Relaxed point defects in MoO3 (P21/c)

Each is one defect in a periodic cell, named by the atoms that it adds and removes. Nearby atoms may have rearranged, and its site needn't be the most stable one. Unless it was free, the lattice is the bulk crystal's, which may come from another functional.

One O vacancy (Mo16O47, charge +2), loosely relaxed in r2SCAN:
63
Lattice="7.1919 -7.6202 0.0009 -7.1919 -7.6202 -0.0009 7.0401 0 -7.8251" pbc="T T T"
O 8.582 -11.814 -7.774
O 1.331 -7.517 -7.776
O 8.597 -4.207 -7.772
O 5.571 -7.778 -7.701
O 8.672 -7.502 -7.748
O 5.596 -13.282 -6.277
Mo 5.392 -14.996 -6.239
Mo 5.256 -11.072 -6.166
Mo 5.255 -3.494 -6.186
O 3.493 -11.677 -6.125
O 1.852 -9.567 -6.123
O 9.128 -9.575 -6.126
Mo 1.672 -7.85 -6.125
Mo 8.925 -7.862 -6.092
O 3.473 -7.356 -6.115
O 3.485 -4.101 -6.125
O 5.582 -5.678 -6.046
O 10.773 -7.358 -5.839
O 5 -1.832 -5.768
O 4.975 -9.428 -5.661
Mo 5.314 -7.323 -5.654
O 7.081 -11.168 -5.646
O 7.078 -3.592 -5.637
Mo 1.682 -11.702 -5.515
O 7.071 -7.876 -5.539
O -0.212 -7.84 -5.462
O 1.446 -5.807 -5.5
O 8.682 -5.811 -5.497
Mo 1.68 -4.083 -5.518
O 5.082 -11.626 -3.953
O 1.959 -11.324 -3.866
O 2.007 -8.019 -3.894
O 9.12 -8.038 -3.872
O 4.979 -7.208 -3.877
O 5.058 -3.911 -3.935
O 1.969 -3.706 -3.871
O 5.562 -9.466 -2.402
O -1.622 -9.355 -2.395
Mo 5.352 -11.179 -2.316
O -0.063 -7.342 -2.25
Mo 5.345 -3.466 -2.305
O -0.074 -11.649 -2.155
Mo 1.731 -7.935 -2.207
O 7.126 -7.335 -2.206
O -0.047 -4.082 -2.16
Mo 1.762 -0.327 -2.176
O 2.029 -13.436 -2.068
O 2.067 -5.809 -2.076
Mo 5.295 -7.293 -2.012
O 3.55 -11.186 -1.698
O 1.461 -9.577 -1.75
O -3.584 -7.901 -1.725
O 3.589 -7.9 -1.674
O 5.083 -5.628 -1.706
O 3.554 -3.505 -1.69
O 1.462 -1.965 -1.724
Mo 1.77 -11.765 -1.643
O -2.065 -5.717 -1.631
Mo 1.776 -4.146 -1.642
Mo -1.795 -7.415 -1.527
O 5.683 -7.822 -0.105
O -1.554 -3.431 -0.056
O -1.565 -10.939 -0.036

One Mo vacancy (Mo15O48, charge -6), loosely relaxed in r2SCAN:
63
Lattice="7.1919 -7.6202 0.0009 -7.1919 -7.6202 -0.0009 7.0401 0 -7.8251" pbc="T T T"
O 5.465 -7.802 -7.794
O 3.389 -11.708 -6.29
O 1.87 -9.628 -6.296
O 3.476 -4.213 -6.306
Mo 5.226 -11.31 -6.242
O 9.329 -9.601 -6.207
Mo 1.532 -7.877 -6.178
Mo 8.992 -7.843 -6.194
Mo 5.208 -3.597 -6.219
O 3.419 -7.351 -6.079
O 10.54 -7.161 -6.03
O 5.591 -5.723 -6.045
O 5.747 -12.899 -5.879
O 5.02 -9.526 -5.661
Mo 5.285 -7.479 -5.741
O 4.863 -2.028 -5.728
Mo 1.647 -11.61 -5.55
O 7.203 -10.918 -5.639
O 7.139 -7.891 -5.574
O 1.398 -5.651 -5.562
O 7.068 -3.514 -5.582
O 8.569 -5.705 -5.523
Mo 1.668 -3.931 -5.539
O 0.031 -7.878 -5.386
O 5.053 -7.367 -3.961
O 4.907 -11.547 -3.864
O 2.052 -11.245 -3.898
O 2.047 -8.047 -3.877
O 4.993 -3.944 -3.91
O 2.08 -3.617 -3.869
O 9.286 -8.071 -3.799
O -2.296 -7.42 -3.416
O 7.201 -7.23 -2.365
O -0.026 -11.777 -2.308
Mo 5.362 -11.185 -2.257
O 5.65 -9.469 -2.338
O -0.035 -4.132 -2.341
Mo 5.366 -3.593 -2.257
O -1.525 -9.522 -2.223
Mo 1.768 -7.958 -2.182
O 0.047 -7.235 -2.179
O 2.149 -5.765 -2.171
O 2.143 -13.371 -2.132
Mo 1.784 -0.354 -2.108
O 1.373 -9.628 -1.796
Mo 5.416 -7.36 -1.811
Mo -1.826 -7.262 -1.779
Mo 1.785 -11.722 -1.705
O 3.568 -7.947 -1.714
O 5.06 -5.631 -1.71
Mo 1.779 -4.123 -1.721
O 1.352 -2.015 -1.718
O 3.532 -11.062 -1.621
O 3.523 -3.479 -1.639
O -2.078 -5.525 -1.535
O -3.739 -7.891 -1.424
O 5.744 -7.798 -0.221
O -1.498 -11.156 -0.135
O 1.575 -7.521 -0.059
O -1.449 -3.415 -0.1
O 1.462 -11.793 -0.022
O -5.9 -7.444 -0.023
O 1.429 -4.251 -0.041

One Mo vacancy (Mo15O48, charge -5, atomic moments summing to 0.8 μB), loosely relaxed in r2SCAN:
63
Lattice="7.1919 -7.6202 0.0009 -7.1919 -7.6202 -0.0009 7.0401 0 -7.8251" pbc="T T T"
O 5.533 -7.784 -7.777
O 3.433 -11.625 -6.25
Mo 5.278 -11.296 -6.266
O 1.89 -9.605 -6.283
O 3.445 -4.23 -6.28
O 9.283 -9.606 -6.224
Mo 1.563 -7.862 -6.166
Mo 8.954 -7.843 -6.19
Mo 5.204 -3.659 -6.22
O 5.735 -12.917 -6.043
O 3.404 -7.29 -5.993
O 10.512 -7.191 -6.028
O 5.599 -5.76 -6.046
O 5.005 -9.4 -5.719
O 4.876 -2.091 -5.708
O 7.154 -10.892 -5.605
Mo 5.269 -7.508 -5.59
O 8.597 -5.681 -5.553
O 1.354 -5.623 -5.573
O 7.077 -3.521 -5.605
Mo 1.66 -11.59 -5.547
O 7.154 -7.858 -5.459
Mo 1.654 -3.918 -5.533
O 0.058 -7.849 -5.379
O 4.969 -11.494 -3.898
O 2.041 -11.254 -3.88
O 4.988 -4.038 -3.913
O 2.06 -3.621 -3.861
O 2.051 -8.066 -3.826
O 9.269 -8.058 -3.777
O 5.036 -7.321 -3.848
O -2.307 -7.267 -3.706
O -1.599 -9.507 -2.365
O -0.03 -11.769 -2.319
Mo 5.369 -11.172 -2.262
O 5.644 -9.452 -2.292
O 7.198 -7.271 -2.296
O -0.034 -4.114 -2.315
Mo 5.372 -3.607 -2.285
O -0.028 -7.316 -2.203
O 2.104 -5.798 -2.163
O 2.149 -13.4 -2.116
Mo 1.784 -7.977 -2.135
Mo -1.896 -7.277 -2.086
Mo 1.79 -0.355 -2.086
O 1.382 -9.638 -1.752
Mo 1.793 -11.742 -1.707
Mo 5.426 -7.362 -1.694
O -2.105 -5.579 -1.668
Mo 1.788 -4.143 -1.717
O 3.533 -3.518 -1.654
O 1.393 -2.012 -1.697
O 3.534 -11.088 -1.637
O 3.565 -7.951 -1.642
O 5.098 -5.629 -1.602
O -3.624 -7.977 -1.503
O -1.484 -11.051 -0.155
O 5.75 -7.817 -0.114
O -1.489 -3.49 -0.111
O 1.446 -11.801 -0.03
O 1.503 -7.497 -0.05
O -5.803 -7.443 -0.041
O 1.464 -4.244 -0.033

One interstitial O atom (Mo16O49, charge -2), loosely relaxed in r2SCAN:
65
Lattice="7.1919 -7.6202 0.0009 -7.1919 -7.6202 -0.0009 7.0401 0 -7.8251" pbc="T T T"
O 1.39 -7.538 -7.785
O 8.525 -7.521 -7.822
O 12.75 -7.31 -7.783
O 8.533 -4.219 -7.808
O 5.696 -7.365 -7.65
O 3.51 -11.749 -6.185
Mo 5.332 -11.189 -6.229
O 1.939 -9.644 -6.203
O 9.152 -9.608 -6.226
O 5.05 -9.48 -6.166
Mo 8.893 -7.891 -6.183
O 10.66 -7.307 -6.161
Mo 5.329 -3.527 -6.17
Mo 1.691 -7.922 -6.13
O 3.511 -4.044 -6.123
O 5.051 -1.814 -6.147
O 3.492 -7.433 -5.997
O 7.125 -11.125 -5.653
O 5.553 -13.216 -5.573
Mo 1.737 -11.706 -5.568
O -0.105 -7.917 -5.559
O 1.475 -5.783 -5.557
O 5.547 -5.657 -5.57
Mo 1.738 -4.07 -5.563
O 7.126 -3.519 -5.608
O 7.115 -7.956 -5.514
Mo 5.331 -7.383 -5.516
Mo -1.903 -7.336 -5.55
O 8.633 -5.8 -5.539
O 5.055 -10.978 -3.995
O 9.217 -8.032 -3.957
O -2.263 -7.677 -3.951
O 5.041 -3.54 -3.993
O 2.073 -11.324 -3.931
O 1.981 -8.019 -3.928
O 2.05 -3.702 -3.914
O 5.048 -7.706 -3.837
O -0.012 -11.785 -2.338
Mo -1.769 -11.17 -2.293
Mo 5.419 -11.119 -2.328
Mo 8.863 -7.933 -2.265
O 7.165 -7.343 -2.268
O -1.99 -5.476 -2.273
O 0.024 -3.975 -2.349
O 2.076 -13.408 -2.174
Mo 1.564 -7.937 -2.233
O -0.034 -7.356 -2.239
O 2.065 -5.795 -2.121
O 5.026 -5.685 -2.023
O -1.476 -9.56 -1.925
O 1.399 -9.659 -1.811
O 5.658 -9.442 -1.811
O 1.439 -1.973 -1.801
Mo 1.813 -11.727 -1.692
O 3.573 -11.149 -1.69
Mo 1.82 -4.128 -1.676
O -3.663 -7.999 -1.645
Mo 5.238 -7.371 -1.622
O 3.548 -3.543 -1.646
O 3.541 -7.904 -1.544
Mo -2.451 -6.764 -1.074
O -1.448 -11.51 -0.069
O -3.445 -5.813 -0.134
O 1.499 -11.811 -0.004
O -1.439 -3.866 -0.01

One interstitial O atom (Mo16O49, charge -1, atomic moments summing to 0.8 μB), loosely relaxed in r2SCAN:
65
Lattice="7.1919 -7.6202 0.0009 -7.1919 -7.6202 -0.0009 7.0401 0 -7.8251" pbc="T T T"
O 8.58 -11.808 -7.799
O 12.683 -7.638 -7.787
O 8.558 -7.524 -7.79
O 8.556 -4.168 -7.788
O 5.581 -7.901 -7.696
O 3.491 -11.752 -6.173
Mo 5.278 -11.132 -6.173
O 1.956 -9.608 -6.163
O 9.158 -9.617 -6.187
Mo 1.701 -7.888 -6.164
Mo 5.283 -3.513 -6.165
Mo 8.896 -7.9 -6.145
O 10.665 -7.327 -6.091
O 3.504 -4.122 -6.131
O 3.473 -7.351 -6.042
O 5.591 -13.247 -5.87
O 5.643 -5.666 -5.911
O 4.95 -9.476 -5.779
O 4.965 -1.845 -5.804
O 7.106 -11.128 -5.662
Mo 1.703 -11.698 -5.554
O -0.119 -7.936 -5.61
Mo -1.884 -7.326 -5.552
Mo 5.335 -7.338 -5.565
O 1.427 -5.794 -5.562
Mo 1.703 -4.08 -5.56
O 7.101 -3.518 -5.626
O 7.102 -7.96 -5.51
O 8.621 -5.792 -5.543
O 5.05 -11.318 -3.991
O 2.01 -11.332 -3.901
O 1.885 -7.963 -3.896
O 9.183 -7.995 -3.932
O -2.139 -7.413 -3.876
O 5.05 -7.34 -3.863
O 5.053 -3.843 -3.946
O 1.999 -3.714 -3.907
Mo 5.36 -11.146 -2.315
Mo 5.376 -3.526 -2.277
O -0.032 -11.722 -2.223
O -1.561 -9.452 -2.207
O 5.598 -9.409 -2.17
Mo 1.604 -7.899 -2.193
Mo 8.882 -7.924 -2.233
O 7.153 -7.314 -2.223
O -2.097 -5.54 -2.212
O -0.028 -4.023 -2.236
O 2.092 -13.41 -2.102
O -0.089 -7.262 -2.075
O 2.061 -5.765 -2.088
O 1.393 -9.58 -1.787
O 1.414 -1.969 -1.813
Mo 1.798 -11.745 -1.671
O 3.534 -11.086 -1.693
O -3.635 -8.015 -1.72
O 3.516 -7.875 -1.669
O 5.078 -5.633 -1.699
Mo 1.784 -4.1 -1.662
O 3.542 -3.491 -1.676
Mo 5.271 -7.362 -1.621
Mo -2.003 -7.226 -1.406
O -2.777 -5.977 -0.32
O -1.521 -11.116 -0.052
O -5.627 -7.54 -0.003
O -1.514 -3.516 -0.042

One interstitial Mo atom (Mo17O48, charge +6), loosely relaxed in r2SCAN:
65
Lattice="7.1919 -7.6202 0.0009 -7.1919 -7.6202 -0.0009 7.0401 0 -7.8251" pbc="T T T"
O 8.615 -12.04 -7.802
O 5.356 -7.64 -7.779
O 8.553 -7.198 -7.772
O 8.721 -4.244 -7.772
O 5.138 -3.386 -7.735
O 9.765 -9.439 -7.13
Mo 5.482 -11.106 -6.167
O 1.994 -9.636 -6.239
Mo 1.567 -7.878 -6.198
O 5.675 -13.27 -6.094
Mo 8.726 -7.301 -6.095
O 3.575 -11.782 -6.017
O 3.391 -4.225 -6.009
O 3.463 -7.357 -5.943
O 10.593 -7.233 -5.914
O 5.588 -5.677 -5.946
O 7.271 -10.996 -5.83
O 5.001 -9.507 -5.768
O -0.202 -8.074 -5.83
Mo 5.321 -3.549 -5.765
O 4.779 -1.851 -5.811
O 7.049 -7.995 -5.7
Mo 5.231 -7.341 -5.68
O 7.048 -3.41 -5.73
Mo 5.249 -14.87 -5.605
Mo 1.911 -11.438 -5.579
O 8.456 -5.639 -5.492
Mo 1.714 -4.314 -5.459
O 1.298 -6.005 -5.398
O 5.252 -11.557 -3.99
O 8.975 -8.071 -3.985
O 1.986 -11.17 -3.913
O 1.835 -8.143 -3.909
O -1.98 -7.182 -3.907
O 5.082 -3.869 -3.939
O 5.098 -7.372 -3.822
O 1.887 -3.823 -3.83
Mo 5.463 -11.33 -2.308
Mo 1.795 -0.398 -2.271
O 2.122 -13.366 -2.243
O -0.077 -11.748 -2.164
O -1.497 -9.414 -2.227
Mo 1.644 -7.97 -2.23
Mo -1.781 -11.086 -2.149
O 5.609 -9.582 -2.111
O -0.084 -7.202 -2.128
O 2.186 -5.855 -2.091
O -0.037 -4.199 -2.062
Mo 5.374 -7.312 -1.981
O 7.142 -7.301 -1.995
O -3.601 -7.959 -1.901
O 1.459 -2.014 -1.805
O 1.283 -9.567 -1.701
O 5.021 -5.69 -1.657
O 3.592 -3.484 -1.722
Mo 1.773 -11.791 -1.646
O 3.504 -10.889 -1.576
O 3.532 -8.204 -1.636
Mo -1.862 -7.28 -1.638
O -2.257 -5.575 -1.626
Mo 1.878 -4.21 -1.644
Mo 4.169 -9.494 -0.184
O -1.553 -11.095 -0.076
O 5.292 -8.011 -0.026
O -5.51 -7.503 -0.026

One interstitial Mo atom (Mo17O48, charge +7, atomic moments summing to 0.8 μB), loosely relaxed in r2SCAN:
65
Lattice="7.1919 -7.6202 0.0009 -7.1919 -7.6202 -0.0009 7.0401 0 -7.8251" pbc="T T T"
O 8.606 -12.022 -7.799
O 5.361 -7.589 -7.768
O 8.548 -7.179 -7.779
O 8.836 -4.261 -7.824
O 9.706 -9.433 -7.135
O 1.994 -9.652 -6.245
Mo 1.56 -7.897 -6.213
Mo 8.71 -7.304 -6.104
O 5.66 -13.293 -6.048
O 3.555 -11.799 -5.965
Mo 5.442 -11.127 -6.038
O 3.466 -7.371 -5.962
O 3.423 -4.223 -6.039
O 4.788 -1.887 -6.004
O 10.585 -7.266 -5.92
O 5.568 -5.651 -5.889
O 7.045 -3.454 -5.894
O 7.225 -11.013 -5.821
O -0.195 -8.086 -5.82
O 4.973 -9.524 -5.716
O 7.03 -7.996 -5.705
Mo 5.239 -14.904 -5.595
Mo 1.871 -11.442 -5.569
Mo 5.217 -7.334 -5.639
Mo 5.316 -3.618 -5.648
O 8.443 -5.643 -5.494
Mo 1.719 -4.314 -5.512
O 1.317 -5.996 -5.428
O 5.259 -11.56 -3.982
O 8.981 -8.073 -3.985
O 1.946 -11.166 -3.902
O 1.849 -8.141 -3.921
O -1.989 -7.25 -3.897
O 1.87 -3.816 -3.887
O 5.19 -3.717 -3.927
O 5.066 -7.394 -3.814
Mo 5.497 -11.313 -2.29
Mo 1.809 -0.407 -2.274
O 2.135 -13.361 -2.233
O -0.086 -11.793 -2.17
Mo 1.634 -7.97 -2.249
O 2.207 -5.858 -2.154
O 5.625 -9.573 -2.122
O -1.444 -9.383 -2.098
O -0.07 -7.196 -2.134
O -0.012 -4.204 -2.055
O 7.152 -7.274 -2.029
Mo -1.761 -11.033 -1.9
O -3.589 -7.953 -1.885
Mo 5.395 -7.286 -1.949
O 3.614 -3.448 -1.856
O 1.471 -2.024 -1.818
Mo 1.717 -11.803 -1.659
O 1.309 -9.586 -1.731
O 5.022 -5.666 -1.659
O -2.251 -5.554 -1.656
Mo 1.887 -4.223 -1.694
O 3.529 -8.192 -1.602
Mo -1.86 -7.261 -1.627
O 3.538 -10.89 -1.505
Mo 4.127 -9.432 -0.154
O 5.322 -7.968 -0.051
O -1.594 -11.115 -0.027
O -5.532 -7.52 -0.039
O -1.972 -3.438 -0.04

O in place of one Mo atom (Mo15O49, charge -2), loosely relaxed in r2SCAN:
64
Lattice="7.1919 -7.6202 0.0009 -7.1919 -7.6202 -0.0009 7.0401 0 -7.8251" pbc="T T T"
O 5.577 -7.847 -7.794
O 1.297 -7.576 -7.822
O 8.628 -7.539 -7.821
O 5.617 -3.162 -7.76
O 8.375 -11.84 -7.708
O 12.693 -7.729 -7.713
O 8.562 -4.201 -7.709
O 3.463 -4.049 -6.266
Mo 5.266 -11.06 -6.173
O 1.907 -9.61 -6.151
O 9.075 -9.6 -6.158
Mo 1.674 -7.884 -6.168
Mo 8.88 -7.873 -6.151
O 3.457 -7.353 -6.191
Mo 5.233 -3.412 -6.153
O 3.535 -11.706 -6.11
O 10.663 -7.347 -6.052
O 5.567 -5.613 -6.144
O 5.589 -13.243 -6.021
O 4.934 -9.412 -5.724
O 7.062 -7.875 -5.573
Mo 5.297 -7.25 -5.639
O 1.463 -5.815 -5.565
Mo 1.676 -4.083 -5.578
O 4.954 -1.778 -5.572
Mo 1.651 -11.697 -5.54
O 7.05 -11.156 -5.498
O -0.122 -7.891 -5.512
Mo -1.884 -7.268 -5.528
O 8.644 -5.811 -5.54
O 7.077 -3.563 -5.53
O 2.015 -7.978 -3.958
O 5.026 -7.113 -3.953
O 4.967 -3.968 -3.975
O 2.093 -3.748 -3.951
O 5.02 -11.657 -3.879
O 2.006 -11.359 -3.891
O 9.158 -8.013 -3.916
O -2.145 -7.105 -3.837
O 5.605 -9.714 -3.092
O 5.298 -10.903 -2.86
O -1.574 -9.385 -2.455
Mo 5.325 -3.475 -2.356
Mo 1.778 -7.894 -2.251
O 7.027 -7.556 -2.257
O 0.199 -4.233 -2.259
O -0.116 -11.668 -2.247
O 0.02 -7.249 -2.231
Mo 1.788 -0.334 -2.203
O 1.959 -13.507 -2.046
O 2.276 -5.894 -1.984
O 1.408 -9.527 -1.8
O 3.714 -8.091 -1.818
O 1.505 -1.997 -1.776
O -3.622 -7.939 -1.701
O 3.616 -3.471 -1.656
Mo 1.749 -11.784 -1.582
Mo -1.791 -7.336 -1.6
Mo 1.767 -4.208 -1.62
O 3.316 -11.143 -1.527
Mo 5.362 -7.311 -1.542
O 5.099 -5.62 -1.504
O -2.122 -5.714 -1.391
O -1.474 -10.953 -0.026

O in place of one Mo atom (Mo15O49, charge -4), loosely relaxed in r2SCAN:
64
Lattice="7.1919 -7.6202 0.0009 -7.1919 -7.6202 -0.0009 7.0401 0 -7.8251" pbc="T T T"
O 8.505 -4.156 -7.824
O 5.615 -12.922 -6.48
Mo 5.288 -11.276 -6.328
O 3.378 -4.29 -6.269
Mo 5.196 -3.731 -6.261
O 3.405 -11.491 -6.237
Mo 9.085 -7.864 -6.166
O 9.255 -9.646 -6.138
O 1.716 -9.526 -6.117
Mo 1.62 -7.773 -6.145
O 3.343 -7.316 -6.127
O 10.679 -7.314 -6.143
O 5.51 -5.783 -6.142
O 4.956 -9.305 -5.666
O 4.829 -2.196 -5.678
Mo 1.654 -11.636 -5.555
O 7.1 -10.975 -5.614
O 8.723 -5.752 -5.578
O 1.27 -5.727 -5.578
Mo 1.642 -3.998 -5.554
O 7.048 -3.655 -5.627
O 7.145 -7.84 -5.463
Mo 5.383 -7.523 -5.533
O -0.149 -7.981 -5.234
O -0.854 -6.862 -4.587
O 5.018 -11.616 -3.961
O 1.993 -11.309 -3.887
O 9.254 -8.003 -3.897
O 2.062 -7.944 -3.853
O 5.013 -7.205 -3.853
O 4.98 -4.121 -3.892
O 2.027 -3.71 -3.89
O -1.845 -7.353 -3.793
O -1.614 -9.514 -2.423
O 5.601 -9.48 -2.417
O 7.181 -7.257 -2.363
O -0.051 -11.753 -2.254
Mo 5.333 -11.188 -2.326
O -0.046 -4.12 -2.275
Mo 5.325 -3.598 -2.298
Mo 1.737 -7.942 -2.161
Mo 8.894 -7.921 -2.213
O 2.099 -13.398 -2.101
O 0.05 -7.285 -2.143
O 2.125 -5.769 -2.073
O 1.42 -9.635 -1.82
O 1.376 -1.968 -1.801
Mo 1.75 -11.732 -1.703
O 3.535 -11.122 -1.702
O -3.652 -7.908 -1.686
Mo -1.868 -7.361 -1.717
Mo 5.351 -7.35 -1.678
Mo 1.755 -4.117 -1.692
O 3.514 -3.481 -1.67
O 3.585 -7.918 -1.631
O -2.104 -5.636 -1.628
O 5.129 -5.609 -1.489
O -1.537 -10.791 -0.156
O 5.825 -7.909 -0.175
O -1.461 -7.819 -0.09
O -1.548 -3.466 -0.136
O 1.457 -11.77 -0.012
O 1.563 -7.573 -0.004
O -5.795 -7.479 -0.014

O in place of one Mo atom (Mo15O49, charge -6), loosely relaxed in r2SCAN:
64
Lattice="7.1919 -7.6202 0.0009 -7.1919 -7.6202 -0.0009 7.0401 0 -7.8251" pbc="T T T"
O 8.453 -7.57 -7.767
O 1.312 -7.539 -7.781
O 8.496 -11.811 -7.667
O 5.483 -11.128 -7.68
O 12.77 -7.933 -7.696
O 8.382 -4.102 -7.733
O 5.608 -3.295 -7.725
O 3.402 -11.704 -6.231
O 3.443 -7.273 -6.231
O 10.662 -7.342 -6.181
O 3.493 -4.176 -6.189
O 5.682 -13.375 -6.135
O 1.945 -9.583 -6.115
O 9.146 -9.612 -6.118
Mo 1.717 -7.852 -6.14
Mo 8.883 -7.879 -6.125
O 5.629 -5.671 -6.132
Mo 5.307 -3.52 -6.093
Mo 5.307 -11.123 -5.921
O 5.027 -9.252 -5.902
Mo 1.718 -11.71 -5.58
Mo -1.857 -7.377 -5.618
Mo 5.326 -7.368 -5.624
O 8.624 -5.819 -5.599
Mo 1.734 -4.095 -5.555
O 4.899 -1.871 -5.568
O 7.138 -11.125 -5.471
O -0.1 -7.979 -5.47
O 1.41 -5.83 -5.492
O 7.07 -3.523 -5.488
O 7.134 -7.884 -5.415
O 4.948 -12.103 -4.225
O 4.675 -10.741 -4.087
O 4.905 -7.122 -3.991
O 2.01 -11.409 -3.907
O 2.111 -7.96 -3.927
O 9.283 -7.897 -3.94
O -2.188 -7.234 -3.925
O 5.018 -4.024 -3.866
O 2.137 -3.737 -3.921
O 5.747 -8.975 -2.425
O -0.037 -7.294 -2.371
O 0.106 -4.041 -2.344
O -1.575 -9.563 -2.221
Mo 1.718 -7.879 -2.234
Mo 8.941 -7.824 -2.227
O 7.313 -7.134 -2.168
Mo 5.332 -3.694 -2.187
O -0.021 -11.733 -2.148
O 2.288 -13.399 -1.991
O 2.069 -5.826 -1.978
O 1.332 -9.527 -1.822
O 1.459 -1.887 -1.828
Mo 1.855 -11.722 -1.566
O -3.584 -7.973 -1.604
Mo 5.314 -7.568 -1.553
Mo -1.833 -7.384 -1.616
O 5.154 -5.721 -1.646
Mo 1.652 -4.116 -1.641
O 3.55 -3.553 -1.616
O 3.369 -10.952 -1.542
O 3.467 -7.929 -1.519
O -2.12 -5.729 -1.526
O -1.333 -7.743 0

O in place of one Mo atom (Mo15O49, charge -1, atomic moments summing to 0.8 μB), loosely relaxed in r2SCAN:
64
Lattice="7.1919 -7.6202 0.0009 -7.1919 -7.6202 -0.0009 7.0401 0 -7.8251" pbc="T T T"
O 5.55 -7.836 -7.801
O 5.63 -3.148 -7.753
O 8.373 -11.803 -7.722
O 12.696 -7.7 -7.734
O 8.527 -4.241 -7.719
O 3.463 -4.028 -6.256
Mo 5.273 -11.055 -6.192
O 1.894 -9.608 -6.169
Mo 1.668 -7.884 -6.189
Mo 8.878 -7.873 -6.16
O 3.449 -7.353 -6.185
O 3.533 -11.692 -6.134
O 9.07 -9.599 -6.147
O 5.551 -5.609 -6.128
Mo 5.248 -3.411 -6.15
O 5.582 -13.241 -6.017
O 10.667 -7.355 -6.044
O 4.948 -9.412 -5.73
O 7.063 -7.856 -5.581
Mo 5.29 -7.253 -5.632
O 1.469 -5.802 -5.577
Mo 1.693 -4.073 -5.55
O 4.977 -1.776 -5.563
Mo 1.664 -11.695 -5.531
O 7.057 -11.16 -5.499
O -0.116 -7.874 -5.505
Mo -1.887 -7.267 -5.516
O 8.668 -5.809 -5.519
O 7.081 -3.576 -5.511
O 5.004 -11.644 -3.899
O 2.042 -11.337 -3.892
O 9.154 -8.055 -3.907
O 2.029 -8.003 -3.942
O 5.027 -7.12 -3.942
O 4.928 -3.965 -3.94
O 2.092 -3.769 -3.913
O -2.137 -7.092 -3.822
O 5.664 -9.713 -3.136
O 5.3 -10.887 -2.888
O -1.665 -9.386 -2.404
O -0.1 -11.621 -2.295
O 7.04 -7.581 -2.267
O 0.165 -4.269 -2.259
Mo 5.269 -3.49 -2.321
Mo 1.793 -7.901 -2.247
O 0.026 -7.331 -2.24
Mo 1.747 -0.375 -2.206
O 1.841 -13.464 -2.096
O 2.259 -5.937 -2.003
O 1.468 -9.584 -1.793
O 3.726 -8.104 -1.806
O 1.536 -2.042 -1.774
O -3.673 -7.783 -1.697
Mo 1.749 -11.679 -1.568
Mo -1.787 -7.309 -1.6
Mo 5.358 -7.307 -1.561
Mo 1.731 -4.251 -1.618
O 3.596 -3.516 -1.61
O 3.385 -11.228 -1.489
O 5.157 -5.604 -1.549
O -2.031 -5.671 -1.394
O -1.455 -10.963 -0.044
O -5.76 -7.574 -0.014
O 1.591 -7.552 -0.005

O in place of one Mo atom (Mo15O49, charge -3, atomic moments summing to 0.9 μB), loosely relaxed in r2SCAN:
64
Lattice="7.1919 -7.6202 0.0009 -7.1919 -7.6202 -0.0009 7.0401 0 -7.8251" pbc="T T T"
O 5.572 -12.927 -6.38
Mo 5.301 -11.264 -6.304
O 3.368 -4.31 -6.252
Mo 5.216 -3.744 -6.25
O 3.397 -11.431 -6.242
O 9.246 -9.652 -6.16
Mo 9.099 -7.873 -6.198
Mo 1.65 -7.726 -6.175
O 10.696 -7.351 -6.241
O 1.679 -9.476 -6.085
O 3.347 -7.315 -6.123
O 5.497 -5.795 -6.103
O 4.807 -2.215 -5.686
Mo 1.67 -11.637 -5.562
O 7.107 -10.971 -5.622
O 4.961 -9.302 -5.638
O 1.23 -5.751 -5.59
O 8.76 -5.755 -5.603
Mo 1.652 -4.014 -5.564
O 7.05 -3.664 -5.636
Mo 5.414 -7.531 -5.487
O 7.158 -7.839 -5.437
O -0.276 -8.022 -5.241
O -0.83 -6.954 -4.532
O 9.282 -7.992 -3.952
O 5.021 -11.592 -3.949
O 1.992 -11.316 -3.891
O 2.001 -7.893 -3.856
O -1.983 -7.31 -3.935
O 4.995 -4.095 -3.874
O 2.029 -3.734 -3.9
O 5.013 -7.21 -3.815
O -1.596 -9.471 -2.419
O 5.605 -9.471 -2.391
O 7.204 -7.27 -2.367
O -0.043 -11.735 -2.254
Mo 5.328 -11.175 -2.312
Mo 8.931 -7.915 -2.27
O -0.046 -4.111 -2.266
Mo 5.326 -3.563 -2.285
O -0.003 -7.319 -2.153
O 2.11 -13.411 -2.118
Mo 1.768 -7.942 -2.149
O 2.1 -5.769 -2.055
O 1.411 -1.958 -1.851
O 1.445 -9.628 -1.836
Mo 1.751 -11.75 -1.711
O 3.535 -11.128 -1.7
O -3.617 -7.913 -1.731
Mo 5.381 -7.338 -1.672
Mo 1.749 -4.108 -1.694
O 3.528 -3.482 -1.673
O 3.579 -7.911 -1.636
Mo -1.822 -7.382 -1.639
O -2.091 -5.666 -1.62
O 5.154 -5.609 -1.483
O 5.839 -7.891 -0.163
O -1.517 -10.826 -0.148
O -1.555 -3.495 -0.13
O 1.459 -11.791 -0.021
O -1.522 -7.802 -0.007
O 1.515 -7.577 -0.024
O -5.765 -7.472 -0.032
O 1.471 -4.122 -0.001
